Relaxed structures from a DFT study of Al(NEt2)3 adsorbed on α-cristobalite SiO2(101) with 4.9 single silanols per nm²

They can include metastable forms and reference structures, such as a clean host or a free molecule. Learned potentials proposed many of the starting structures, and made any amorphous part.

A slab (AlC12H46N3O64Si32), relaxed in r2SCAN+rVV10 with the first 40 atoms held:
158
Lattice="12.8567 0 0 -2.0524 12.6918 0 0 0 32" pbc="T T F"
H 7.08 2.814 5
H 3.353 5.987 5
H -0.375 9.16 5
H 8.755 12.333 5
H 1.73 0.184 5.474
H 10.859 3.357 5.474
H 7.132 6.53 5.474
H 3.405 9.703 5.474
O 5.86 1.102 6.332
O 2.133 4.275 6.332
O 11.262 7.448 6.332
O 7.535 10.621 6.332
Si 6.589 2.542 6.355
Si 2.862 5.715 6.355
Si -0.866 8.888 6.355
Si 8.264 12.061 6.355
Si 2.254 0.294 6.843
O 9.267 0.518 6.773
Si 11.383 3.467 6.843
O 5.539 3.691 6.773
Si 7.656 6.64 6.843
O 1.812 6.864 6.773
Si 3.929 9.813 6.843
O 10.941 10.037 6.773
O 0 2.816 6.898
O 9.129 5.989 6.898
O 5.402 9.162 6.898
O 1.675 12.335 6.898
Si 5.232 0.017 7.345
O 2.383 1.84 7.29
Si 1.505 3.19 7.345
O 11.512 5.013 7.29
Si 10.634 6.363 7.345
O 7.785 8.186 7.29
Si 6.907 9.536 7.345
O 4.058 11.358 7.29
O 7.806 2.577 7.414
O 4.078 5.75 7.414
O 0.351 8.923 7.414
O 9.48 12.096 7.414
Si 9.108 1.722 7.846
O 10.407 2.679 7.864
Si 5.374 4.889 7.857
O 6.679 5.844 7.866
Si 1.649 8.071 7.863
O 2.962 9.011 7.861
Si 10.777 11.236 7.852
O -0.778 12.193 7.863
O 5.305 0.652 8.82
O 1.521 3.818 8.832
O 10.646 6.997 8.829
O 6.927 10.156 8.836
O 8.937 1.15 9.349
O 10.542 10.656 9.338
O 5.166 4.309 9.353
O 1.441 7.57 9.387
O 1.74 11.634 10.112
Si 4.55 0.359 10.214
O 9.141 5.358 10.23
O 0.006 2.198 10.252
Si 0.85 3.583 10.276
Si 9.957 6.759 10.261
O 5.481 8.473 10.26
Si 6.252 9.895 10.269
O 3.542 1.59 10.48
O -0.121 4.829 10.612
O 8.951 7.979 10.597
O 5.227 11.106 10.598
Si 9.385 1.384 10.884
Si 5.593 4.481 10.906
Si 1.877 7.811 10.935
Si 11.052 10.87 10.863
O -0.342 10.256 11.062
O 10.837 0.774 11.207
O 7.088 3.926 11.156
O 3.339 7.163 11.174
O -1.703 12.443 11.219
O 9.471 2.948 11.269
O 5.66 6.043 11.315
O 5.698 0.389 11.38
Si 12.399 1.131 11.391
O 2.002 3.531 11.411
Si 8.631 4.323 11.376
O 11.101 6.752 11.404
Si 4.898 7.462 11.398
O 1.997 9.35 11.389
O 7.392 9.943 11.421
Si 1.174 10.775 11.41
Si 3.307 2.612 11.715
Si 4.997 12.282 11.671
O 8.301 0.59 11.794
O 4.572 3.63 11.835
Si -0.399 5.941 11.756
Si 8.737 9.095 11.753
O 9.99 10.107 11.832
O 0.823 6.991 11.863
O 1.35 11.661 12.702
O 8.868 5.021 12.834
H 3.148 0.748 12.943
O -0.174 1.778 12.861
O 5.131 8.152 12.857
O 2.993 1.727 13.039
H 0.751 1.722 13.147
O 4.83 11.502 13.149
H 9.775 4.974 13.166
O -0.726 5.202 13.174
H 6.034 8.165 13.2
O 8.419 8.363 13.176
H -0.35 4.325 13.309
H 8.731 7.457 13.28
H 5.479 10.768 13.285
H 7.672 11.578 13.664
H 7.657 2.167 13.768
H 6.388 3.397 13.853
H 5.386 1.138 14.018
H 2.204 11.239 13.975
H 3.163 9.004 14.107
H 1.431 9.243 14.184
C 6.898 2.613 14.415
H 8.952 0.15 14.633
C 2.359 9.38 14.744
H -0.058 11.643 14.664
C 7.585 11.993 14.672
C 5.9 1.562 14.89
N 2.583 10.854 14.907
Al 4.423 11.506 15.027
H 8.569 12.373 14.954
H 7.408 3.082 15.258
H 6.574 8.416 15.419
H 4.828 8.511 15.444
N 5.806 10.358 15.374
H 5.111 2.064 15.475
N 6.49 0.481 15.67
H 7.857 10.114 15.651
H -0.098 10.223 15.71
C 7.13 10.936 15.668
C 0.201 11.27 15.654
H 2.331 7.543 15.834
C 5.728 8.979 15.844
C 1.681 11.472 15.932
H 1.919 12.537 15.941
C 2.296 8.612 16.05
H -0.376 11.818 16.401
H 1.373 8.808 16.596
H 3.132 8.845 16.709
H 7.176 11.363 16.682
H 8.158 1.162 16.807
C 7.087 0.923 16.919
H 1.957 11.079 16.913
H 6.603 1.862 17.224
C 5.768 8.806 17.361
H 5.705 7.749 17.628
H 6.695 9.201 17.781
H 4.938 9.328 17.843
H 5.311 11.64 17.774
C 4.868 12.602 18.042
H 3.81 12.44 18.259
H 7.411 0.254 18.955

A slab (AlC12H46N3O64Si32), relaxed in r2SCAN+rVV10 with the first 40 atoms held:
158
Lattice="12.8567 0 0 -2.0524 12.6918 0 0 0 32" pbc="T T F"
H 7.08 2.814 5
H 3.353 5.987 5
H -0.375 9.16 5
H 8.755 12.333 5
H 1.73 0.184 5.474
H 10.859 3.357 5.474
H 7.132 6.53 5.474
H 3.405 9.703 5.474
O 5.86 1.102 6.332
O 2.133 4.275 6.332
O 11.262 7.448 6.332
O 7.535 10.621 6.332
Si 6.589 2.542 6.355
Si 2.862 5.715 6.355
Si -0.866 8.888 6.355
Si 8.264 12.061 6.355
Si 2.254 0.294 6.843
O 9.267 0.518 6.773
Si 11.383 3.467 6.843
O 5.539 3.691 6.773
Si 7.656 6.64 6.843
O 1.812 6.864 6.773
Si 3.929 9.813 6.843
O 10.941 10.037 6.773
O 0 2.816 6.898
O 9.129 5.989 6.898
O 5.402 9.162 6.898
O 1.675 12.335 6.898
Si 5.232 0.017 7.345
O 2.383 1.84 7.29
Si 1.505 3.19 7.345
O 11.512 5.013 7.29
Si 10.634 6.363 7.345
O 7.785 8.186 7.29
Si 6.907 9.536 7.345
O 4.058 11.358 7.29
O 7.806 2.577 7.414
O 4.078 5.75 7.414
O 0.351 8.923 7.414
O 9.48 12.096 7.414
Si 9.105 1.719 7.852
O 10.406 2.675 7.866
Si 5.375 4.892 7.861
O 6.682 5.842 7.865
Si 1.647 8.071 7.862
O 2.963 9.008 7.862
Si 10.778 11.236 7.851
O -0.778 12.193 7.863
O 5.319 0.637 8.824
O 1.521 3.822 8.828
O 10.665 6.983 8.831
O 6.927 10.162 8.834
O 10.542 10.656 9.336
O 8.917 1.144 9.355
O 5.164 4.356 9.376
O 1.416 7.578 9.384
O 1.76 11.613 10.133
Si 4.578 0.332 10.223
O 0.019 2.174 10.231
O 9.185 5.311 10.231
O 5.523 8.407 10.206
Si 0.851 3.566 10.268
Si 9.977 6.728 10.259
Si 6.274 9.843 10.266
O 3.577 1.572 10.479
O -0.129 4.8 10.619
O 8.959 7.939 10.574
O 5.2 11.001 10.639
Si 9.371 1.338 10.896
Si 5.587 4.497 10.934
Si 1.863 7.803 10.93
Si 11.058 10.858 10.86
O -0.334 10.245 11.047
O 3.336 7.16 11.116
O 10.841 0.757 11.181
O 7.086 3.95 11.163
O -1.7 12.429 11.23
O 9.426 2.896 11.308
O 5.736 0.34 11.38
Si 12.4 1.118 11.376
O 2.011 3.514 11.394
Si 8.638 4.302 11.382
O 5.637 6.045 11.417
O 11.113 6.737 11.408
Si 4.883 7.468 11.372
O 1.994 9.334 11.413
O 7.413 9.889 11.411
Si 1.172 10.765 11.432
Si 3.313 2.597 11.703
Si 8.764 9.051 11.74
Si 5.01 12.197 11.698
O 8.328 0.482 11.808
O 4.573 3.618 11.843
Si -0.394 5.916 11.763
O 10.004 10.077 11.818
O 0.835 6.958 11.862
O 1.327 11.649 12.725
O -0.184 1.79 12.838
O 8.88 5.013 12.836
O 5.073 8.291 12.782
H 3.115 0.719 12.909
O 2.988 1.705 13.019
H 4.722 10.403 13.028
H 0.736 1.72 13.138
H 9.791 4.976 13.162
O -0.726 5.175 13.178
H 8.761 7.368 13.206
H 5.914 8.161 13.239
O 8.495 8.294 13.155
O 4.799 11.371 13.17
H -0.383 4.282 13.297
H 7.141 2.413 13.441
H 5.614 1.629 13.713
H 2.196 9.265 13.877
H 9.76 0.986 14.067
H 9.213 2.666 14.134
H 2.282 11.6 14.082
C 6.478 2.048 14.239
H 6.511 9.976 14.256
H 5.461 3.941 14.437
C 9.488 1.801 14.74
H 3.69 9.125 14.824
C 2.605 9.206 14.886
H 4.148 1.02 15.011
N 7.118 0.983 15.001
Al 4.594 11.949 15
C 6.016 3.243 15.067
N 2.634 11.685 15.081
H 7.161 7.816 15.186
H 10.374 2.071 15.319
H 2.237 8.289 15.348
C 6.565 9.891 15.345
H 0.77 12.603 15.282
H 6.86 3.786 15.496
C 3.852 0.139 15.573
H 5.437 8.037 15.554
H 7.583 10.231 15.602
C 8.355 1.379 15.671
C 6.442 8.418 15.745
C 2.193 10.403 15.713
H 1.103 10.442 15.803
H 5.367 2.924 15.887
N 5.574 10.77 15.959
H 8.703 0.529 16.265
H 8.161 2.191 16.389
H 2.615 10.339 16.717
H 6.657 8.268 16.803
C 3.928 0.427 17.056
H 4.923 0.758 17.349
H 3.229 1.234 17.284
C 5.81 10.843 17.394
H 6.86 11.135 17.578
H 7.02 0.124 17.727
H 1.594 12.261 17.667
H 5.696 9.852 17.855
H 3.858 11.481 18.076
C 4.899 11.803 18.13
H 5.172 11.847 19.185

A slab (AlC12H46N3O64Si32), relaxed in r2SCAN+rVV10 with the first 40 atoms held:
158
Lattice="12.8567 0 0 -2.0524 12.6918 0 0 0 32" pbc="T T F"
H 7.08 2.814 5
H 3.353 5.987 5
H -0.375 9.16 5
H 8.755 12.333 5
H 1.73 0.184 5.474
H 10.859 3.357 5.474
H 7.132 6.53 5.474
H 3.405 9.703 5.474
O 5.86 1.102 6.332
O 2.133 4.275 6.332
O 11.262 7.448 6.332
O 7.535 10.621 6.332
Si 6.589 2.542 6.355
Si 2.862 5.715 6.355
Si -0.866 8.888 6.355
Si 8.264 12.061 6.355
Si 2.254 0.294 6.843
O 9.267 0.518 6.773
Si 11.383 3.467 6.843
O 5.539 3.691 6.773
Si 7.656 6.64 6.843
O 1.812 6.864 6.773
Si 3.929 9.813 6.843
O 10.941 10.037 6.773
O 0 2.816 6.898
O 9.129 5.989 6.898
O 5.402 9.162 6.898
O 1.675 12.335 6.898
Si 5.232 0.017 7.345
O 2.383 1.84 7.29
Si 1.505 3.19 7.345
O 11.512 5.013 7.29
Si 10.634 6.363 7.345
O 7.785 8.186 7.29
Si 6.907 9.536 7.345
O 4.058 11.358 7.29
O 7.806 2.577 7.414
O 4.078 5.75 7.414
O 0.351 8.923 7.414
O 9.48 12.096 7.414
Si 9.106 1.72 7.851
O 10.407 2.676 7.865
Si 5.374 4.892 7.862
O 6.681 5.843 7.865
Si 1.647 8.072 7.863
O 2.964 9.008 7.861
Si 10.777 11.236 7.851
O -0.778 12.193 7.863
O 5.312 0.651 8.818
O 1.519 3.817 8.831
O 10.669 6.988 8.827
O 6.937 10.151 8.837
O 10.54 10.655 9.336
O 8.924 1.156 9.36
O 5.163 4.359 9.379
O 1.418 7.587 9.389
O 1.77 11.61 10.109
Si 4.571 0.339 10.216
O 0.018 2.174 10.243
O 9.162 5.322 10.205
Si 9.968 6.732 10.248
O 5.504 8.431 10.239
Si 0.85 3.566 10.273
Si 6.279 9.855 10.27
O 3.561 1.568 10.486
O -0.129 4.804 10.618
O 8.951 7.946 10.557
O 5.228 11.044 10.61
Si 9.375 1.368 10.9
Si 5.577 4.502 10.94
Si 1.856 7.811 10.938
Si 11.055 10.853 10.861
O -0.331 10.252 11.042
O 3.324 7.161 11.134
O 10.836 0.776 11.203
O 7.079 3.957 11.174
O -1.715 12.423 11.236
O 9.435 2.927 11.307
O 5.735 0.361 11.364
Si 12.4 1.12 11.39
O 2.006 3.516 11.402
Si 8.629 4.324 11.373
O 5.626 6.052 11.42
O 11.098 6.73 11.402
Si 4.869 7.475 11.394
O 1.994 9.341 11.427
O 7.416 9.893 11.418
Si 1.178 10.774 11.413
Si 3.304 2.592 11.714
Si 8.761 9.039 11.74
Si 5.018 12.231 11.672
O 8.321 0.531 11.817
O 4.565 3.616 11.845
Si -0.404 5.919 11.76
O 10.01 10.059 11.82
O 0.816 6.972 11.861
O 1.339 11.678 12.691
O 8.876 5.068 12.809
O 5.046 8.285 12.817
H 3.112 0.714 12.916
O -0.176 1.784 12.853
O 2.974 1.701 13.029
H 4.791 10.424 12.998
H 0.745 1.715 13.15
O 8.492 8.261 13.143
O 4.818 11.395 13.13
H 9.776 5 13.158
O -0.732 5.18 13.178
H 8.723 7.324 13.171
H -0.379 4.292 13.304
H 5.897 8.177 13.261
H 6.726 2.491 13.565
H 5.322 1.494 13.818
H 6.595 9.944 14.019
H 2.352 11.475 13.989
H 9.429 1.709 14.126
H 7.772 12.078 14.15
H 0.7 9.692 14.247
H 8.933 10.756 14.334
C 6.13 2.004 14.351
H 8.61 3.22 14.538
H 4.869 3.73 14.651
H 3.202 9.415 14.678
C 8.078 11.253 14.798
C 9.057 2.316 14.954
C 6.92 10.277 15.005
N 2.704 11.42 14.989
Al 4.611 11.931 14.959
N 6.916 1.003 15.058
C 5.522 3.084 15.24
C 1.122 9.449 15.223
H 3.946 0.631 15.256
H 1.133 8.364 15.331
C 2.542 9.973 15.349
H 0.724 12.025 15.314
H 7.287 9.375 15.513
H 9.912 2.618 15.564
H 6.292 3.712 15.693
H 8.416 11.679 15.745
C 1.715 12.325 15.659
C 8.058 1.532 15.798
N 5.789 10.819 15.76
H 4.934 2.64 16.048
H 0.463 9.853 15.992
H 8.577 0.687 16.259
H 2.931 9.818 16.357
H 7.72 2.173 16.628
C 6.068 10.739 17.184
C 1.773 12.358 17.169
H 7.04 11.205 17.418
H 4.758 0.1 17.526
H 3.006 0.285 17.537
H 6.17 9.682 17.481
H 1.657 11.367 17.612
H 4.906 12.456 17.805
H 4.043 10.912 17.924
C 5.013 11.395 18.049
H 5.282 11.325 19.104

A slab (AlC12H46N3O64Si32), relaxed in r2SCAN+rVV10 with the first 40 atoms held:
158
Lattice="12.8567 0 0 -2.0524 12.6918 0 0 0 32" pbc="T T F"
H 7.08 2.814 5
H 3.353 5.987 5
H -0.375 9.16 5
H 8.755 12.333 5
H 1.73 0.184 5.474
H 10.859 3.357 5.474
H 7.132 6.53 5.474
H 3.405 9.703 5.474
O 5.86 1.102 6.332
O 2.133 4.275 6.332
O 11.262 7.448 6.332
O 7.535 10.621 6.332
Si 6.589 2.542 6.355
Si 2.862 5.715 6.355
Si -0.866 8.888 6.355
Si 8.264 12.061 6.355
Si 2.254 0.294 6.843
O 9.267 0.518 6.773
Si 11.383 3.467 6.843
O 5.539 3.691 6.773
Si 7.656 6.64 6.843
O 1.812 6.864 6.773
Si 3.929 9.813 6.843
O 10.941 10.037 6.773
O 0 2.816 6.898
O 9.129 5.989 6.898
O 5.402 9.162 6.898
O 1.675 12.335 6.898
Si 5.232 0.017 7.345
O 2.383 1.84 7.29
Si 1.505 3.19 7.345
O 11.512 5.013 7.29
Si 10.634 6.363 7.345
O 7.785 8.186 7.29
Si 6.907 9.536 7.345
O 4.058 11.358 7.29
O 7.806 2.577 7.414
O 4.078 5.75 7.414
O 0.351 8.923 7.414
O 9.48 12.096 7.414
Si 9.099 1.719 7.843
O 10.408 2.668 7.869
Si 5.377 4.893 7.859
O 6.684 5.844 7.864
Si 1.649 8.071 7.864
O 2.963 9.01 7.861
Si 10.777 11.238 7.857
O -0.777 12.193 7.863
O 5.312 0.633 8.827
O 1.531 3.792 8.843
O 10.669 6.981 8.832
O 6.947 10.173 8.825
O 8.84 1.136 9.329
O 5.183 4.363 9.377
O 1.442 7.569 9.388
O 10.54 10.691 9.356
O 1.743 11.622 10.139
Si 4.579 0.331 10.233
O 9.256 5.26 10.238
O 5.549 8.392 10.173
Si 6.284 9.833 10.243
O 0.059 2.152 10.29
Si 0.897 3.542 10.303
Si 10.008 6.698 10.268
O 3.6 1.58 10.512
O -0.086 4.78 10.641
O 8.961 7.884 10.597
O 5.194 10.974 10.607
Si 9.347 1.284 10.851
Si 5.627 4.511 10.929
Si 1.89 7.805 10.933
Si 11.047 10.855 10.89
O 10.816 0.654 11.003
O 7.125 3.952 11.148
O 3.371 7.184 11.145
O -0.341 10.252 11.056
O 9.442 2.829 11.308
O -1.745 12.41 11.346
O 5.744 0.306 11.384
Si 12.33 1.094 11.363
O 2.051 3.493 11.431
Si 8.684 4.255 11.382
O 5.685 6.059 11.41
O 11.153 6.727 11.407
Si 4.926 7.478 11.368
O 1.995 9.34 11.4
O 7.424 9.88 11.387
Si 1.167 10.767 11.438
Si 3.375 2.605 11.748
Si 8.754 9.019 11.735
Si 5.012 12.151 11.685
O 8.339 0.427 11.797
O 4.616 3.653 11.845
Si -0.355 5.907 11.772
O 10.007 10.027 11.828
O 0.871 6.952 11.867
O 1.324 11.634 12.739
O 12.411 1.871 12.797
O 8.936 4.947 12.842
O 5.164 8.323 12.764
H 3.17 0.763 12.971
H 4.797 10.326 13.016
O 3.214 1.744 13.101
H 9.857 4.949 13.142
H 6.055 8.251 13.139
O 4.828 11.301 13.144
O -0.69 5.173 13.191
H 8.697 7.368 13.244
O 8.417 8.286 13.152
H -0.317 4.291 13.309
H 7.227 2.344 13.393
H 12.031 1.432 13.563
H 5.67 1.614 13.667
H 2.465 9.267 13.752
H 9.801 0.693 14.119
H 9.369 2.408 14.072
H 2.238 11.668 14.06
C 6.55 1.999 14.189
H 5.574 3.909 14.393
H 6.895 10.258 14.549
C 9.569 1.566 14.738
C 2.638 9.168 14.824
Al 4.567 11.887 14.945
N 7.148 0.908 14.951
C 6.129 3.208 15.019
H 3.706 9.045 15.006
H 4.223 1.014 15.145
N 2.623 11.662 15.058
H 2.13 8.261 15.155
H 10.445 1.82 15.344
H 6.988 3.741 15.43
H 6.017 8.06 15.465
H 0.998 10.41 15.453
C 8.377 1.261 15.65
H 7.779 8.229 15.579
C 6.726 10.111 15.622
C 2.085 10.362 15.573
H 0.846 12.649 15.585
C 3.973 0.12 15.711
H 5.487 2.906 15.851
C 6.828 8.621 15.938
N 5.443 10.706 15.974
H 7.565 10.626 16.119
H 8.648 0.423 16.298
H 8.214 2.121 16.313
H 2.304 10.282 16.637
H 6.773 8.432 17.012
C 4.323 0.317 17.172
H 5.392 0.511 17.297
C 5.04 10.48 17.355
H 4.849 9.411 17.54
H 4.082 10.981 17.519
H 3.788 1.189 17.551
H 1.989 12.158 17.793
H 6.99 10.504 18.335
H 6.174 12.069 18.305
C 6.017 10.994 18.41
H 5.628 10.801 19.413

A slab (AlC12H46N3O64Si32), relaxed in r2SCAN+rVV10 with the first 40 atoms held:
158
Lattice="12.8567 0 0 -2.0524 12.6918 0 0 0 32" pbc="T T F"
H 7.08 2.814 5
H 3.353 5.987 5
H -0.375 9.16 5
H 8.755 12.333 5
H 1.73 0.184 5.474
H 10.859 3.357 5.474
H 7.132 6.53 5.474
H 3.405 9.703 5.474
O 5.86 1.102 6.332
O 2.133 4.275 6.332
O 11.262 7.448 6.332
O 7.535 10.621 6.332
Si 6.589 2.542 6.355
Si 2.862 5.715 6.355
Si -0.866 8.888 6.355
Si 8.264 12.061 6.355
Si 2.254 0.294 6.843
O 9.267 0.518 6.773
Si 11.383 3.467 6.843
O 5.539 3.691 6.773
Si 7.656 6.64 6.843
O 1.812 6.864 6.773
Si 3.929 9.813 6.843
O 10.941 10.037 6.773
O 0 2.816 6.898
O 9.129 5.989 6.898
O 5.402 9.162 6.898
O 1.675 12.335 6.898
Si 5.232 0.017 7.345
O 2.383 1.84 7.29
Si 1.505 3.19 7.345
O 11.512 5.013 7.29
Si 10.634 6.363 7.345
O 7.785 8.186 7.29
Si 6.907 9.536 7.345
O 4.058 11.358 7.29
O 7.806 2.577 7.414
O 4.078 5.75 7.414
O 0.351 8.923 7.414
O 9.48 12.096 7.414
Si 10.776 11.239 7.845
Si 9.105 1.717 7.855
O 10.407 2.675 7.863
Si 5.376 4.892 7.857
O 6.681 5.845 7.865
Si 1.649 8.067 7.852
O 2.954 9.018 7.864
O -0.774 12.19 7.864
O 5.292 0.637 8.83
O 1.532 3.833 8.824
O 10.63 6.992 8.834
O 6.957 10.164 8.824
O 10.542 10.669 9.335
O 8.923 1.14 9.354
O 5.169 4.346 9.366
O 1.439 7.519 9.359
O 0.062 2.174 10.229
Si 4.62 0.398 10.27
Si 0.862 3.582 10.264
O 9.193 5.359 10.307
Si 9.982 6.773 10.295
O 5.469 8.531 10.26
Si 6.283 9.936 10.264
O 1.747 11.695 10.25
O 5.277 11.164 10.548
O 3.613 1.628 10.551
O -0.141 4.797 10.612
O 8.981 7.989 10.648
Si 9.388 1.355 10.892
Si 5.64 4.538 10.907
Si 1.923 7.723 10.89
Si 11.061 10.878 10.85
O -0.333 10.223 11.012
O 10.865 0.75 11.145
O 7.109 3.914 11.124
O 3.394 7.104 11.101
O -1.648 12.444 11.229
O 9.493 2.922 11.259
O 5.741 6.096 11.326
O 2.029 9.282 11.314
O 5.757 0.391 11.421
Si 12.415 1.122 11.361
O 2.021 3.571 11.394
Si 8.65 4.292 11.406
O 11.166 6.782 11.399
Si 4.935 7.492 11.389
O 7.425 9.94 11.405
Si 1.182 10.661 11.362
Si 3.351 2.711 11.723
O 8.339 0.573 11.844
Si -0.375 5.918 11.759
Si 8.77 9.124 11.794
O 10.029 10.136 11.841
Si 5.045 12.223 11.753
O 4.596 3.733 11.854
O 0.888 6.928 11.851
O -0.2 1.795 12.831
O 1.312 11.433 12.787
O 8.784 4.905 12.902
O 5.197 8.133 12.863
H 5.112 9.093 12.961
H 3.272 0.964 13.107
H 0.718 1.784 13.138
O 3.028 1.901 13.102
O 4.876 11.325 13.082
H 9.668 5.14 13.208
O -0.68 5.198 13.187
H -0.419 4.275 13.277
O 8.638 8.487 13.276
H 7.857 7.95 13.439
H 1.294 10.914 13.641
H 1.786 8.558 13.8
H -0.406 8.749 13.793
H 5.743 1.299 13.91
H 4.438 11.621 13.928
H 3.222 9.489 14.124
H -0.995 10.391 14.065
C 2.359 9.027 14.607
C -0.77 9.442 14.556
H 11.147 9.037 14.935
C 5.898 1.576 14.956
H 6.409 2.54 14.965
H 3.528 7.277 15.056
H 7.715 0.464 15.209
N 1.56 10.097 15.225
H -0.309 12.435 15.179
H 2.147 2.243 15.306
H 4.916 1.71 15.415
H 0.445 1.78 15.506
H 5.971 11.02 15.506
C 2.817 7.932 15.565
N 4.067 11.882 15.636
C 6.726 0.532 15.683
C 0.238 9.629 15.684
H 4.667 9.871 15.681
H 1.985 7.315 15.906
Al 2.283 11.607 15.904
C 1.44 1.724 15.954
C 5.029 10.837 16.038
C 1.837 0.263 16.14
H 0.354 8.688 16.231
H 3.307 8.354 16.447
H -0.153 10.35 16.405
N 3.193 0.065 16.652
H 6.908 0.861 16.716
H -0.947 12.483 16.818
H 1.394 2.249 16.909
C 5.298 10.746 17.534
H 3.643 1.863 17.687
H 6.047 9.976 17.735
C 3.436 0.8 17.884
H 5.674 11.688 17.936
H 4.391 10.481 18.083
H 5.514 0.235 18.154
H 2.518 0.779 18.491
C 4.571 0.216 18.703
H 2.302 11.871 18.979
H 4.72 0.785 19.622

A slab (AlC12H46N3O64Si32), relaxed in r2SCAN+rVV10 with the first 40 atoms held:
158
Lattice="12.8567 0 0 -2.0524 12.6918 0 0 0 32" pbc="T T F"
H 7.08 2.814 5
H 3.353 5.987 5
H -0.375 9.16 5
H 8.755 12.333 5
H 1.73 0.184 5.474
H 10.859 3.357 5.474
H 7.132 6.53 5.474
H 3.405 9.703 5.474
O 5.86 1.102 6.332
O 2.133 4.275 6.332
O 11.262 7.448 6.332
O 7.535 10.621 6.332
Si 6.589 2.542 6.355
Si 2.862 5.715 6.355
Si -0.866 8.888 6.355
Si 8.264 12.061 6.355
Si 2.254 0.294 6.843
O 9.267 0.518 6.773
Si 11.383 3.467 6.843
O 5.539 3.691 6.773
Si 7.656 6.64 6.843
O 1.812 6.864 6.773
Si 3.929 9.813 6.843
O 10.941 10.037 6.773
O 0 2.816 6.898
O 9.129 5.989 6.898
O 5.402 9.162 6.898
O 1.675 12.335 6.898
Si 5.232 0.017 7.345
O 2.383 1.84 7.29
Si 1.505 3.19 7.345
O 11.512 5.013 7.29
Si 10.634 6.363 7.345
O 7.785 8.186 7.29
Si 6.907 9.536 7.345
O 4.058 11.358 7.29
O 7.806 2.577 7.414
O 4.078 5.75 7.414
O 0.351 8.923 7.414
O 9.48 12.096 7.414
Si 5.377 4.887 7.85
Si 9.107 1.721 7.851
O 10.407 2.679 7.862
O 6.677 5.848 7.865
Si 1.653 8.068 7.859
O 2.955 9.02 7.861
Si 10.779 11.238 7.852
O -0.777 12.194 7.864
O 5.25 0.673 8.81
O 1.517 3.832 8.826
O 10.653 7.013 8.822
O 6.91 10.17 8.829
O 5.185 4.269 9.331
O 8.938 1.158 9.354
O 1.486 7.529 9.378
O 10.574 10.668 9.351
Si 4.559 0.449 10.245
O 9.14 5.394 10.227
O 1.695 11.74 10.229
O 0.021 2.221 10.267
Si 0.837 3.621 10.267
Si 9.957 6.792 10.253
O 5.403 8.594 10.291
Si 6.214 10 10.273
O 3.541 1.675 10.532
O -0.154 4.857 10.584
O 8.954 8.018 10.575
O 5.242 11.244 10.572
Si 9.369 1.405 10.896
Si 5.631 4.523 10.865
Si 1.912 7.777 10.926
Si 11.05 10.901 10.883
O 5.731 6.107 11.142
O -0.341 10.293 11.135
O 10.832 0.793 11.205
O 9.503 2.982 11.239
O 7.107 3.947 11.168
O -1.704 12.472 11.241
O 3.371 7.165 11.251
O 2.019 9.34 11.305
O 5.714 0.499 11.365
Si 12.386 1.161 11.399
O 1.99 3.63 11.405
Si 8.653 4.345 11.371
O 11.102 6.8 11.397
Si 4.941 7.49 11.386
O 7.389 9.994 11.396
Si 1.197 10.732 11.408
Si 3.314 2.748 11.722
Si -0.41 5.964 11.739
Si 8.717 9.136 11.72
O 8.288 0.669 11.831
O 4.577 3.76 11.832
O 0.832 6.992 11.85
O 9.986 10.129 11.839
Si 4.979 12.326 11.767
O 8.899 5.045 12.827
O 1.408 11.51 12.804
O -0.198 1.814 12.87
O 5.315 8.025 12.881
O 2.977 1.957 13.107
H 6.265 7.992 13.075
O 8.366 8.389 13.14
O 4.752 11.588 13.143
H 3.289 1.041 13.166
H 0.727 1.795 13.156
H 9.806 4.985 13.158
O -0.746 5.222 13.154
H -0.365 4.348 13.296
H 8.768 7.523 13.278
H 7.796 11.589 13.516
H 1.956 11.166 13.594
H 5.797 1.171 13.793
H 3.321 8.879 13.934
H 6.758 3.425 14.034
H 1.587 9.056 14.018
H 6.094 10.06 14.139
H 8.024 2.2 14.158
H 8.971 0.129 14.429
C 7.659 12.026 14.507
C 7.133 2.602 14.646
C 2.509 9.155 14.611
C 6.061 1.525 14.794
Al 4.333 11.454 14.826
H 8.609 12.469 14.81
H 0.053 11.543 14.874
N 2.713 10.56 15.004
N 5.983 10.272 15.134
H 5.144 1.992 15.191
H 2.431 7.133 15.34
H 5.058 8.413 15.347
H 0.006 9.891 15.484
C 7.242 10.985 15.523
N 6.43 0.385 15.635
H 7.43 3.017 15.611
H 6.803 8.386 15.554
H 8.026 10.228 15.633
C 0.31 10.912 15.725
C 2.42 8.144 15.751
C 5.892 8.942 15.802
C 1.795 11.003 16.067
H 1.497 8.256 16.322
H 2.042 12.044 16.295
H 3.251 8.237 16.452
H 7.08 11.447 16.497
H -0.28 11.236 16.585
C 6.392 0.756 17.034
H 1.97 10.434 16.993
H 5.409 1.205 17.276
H 7.13 1.543 17.252
C 5.726 9.016 17.304
H 4.809 9.537 17.579
H 5.67 8.003 17.704
H 6.565 9.518 17.787
H 3.846 11.501 17.839
H 5.579 11.867 17.844
C 4.585 12.293 17.983
H 4.513 12.626 19.02
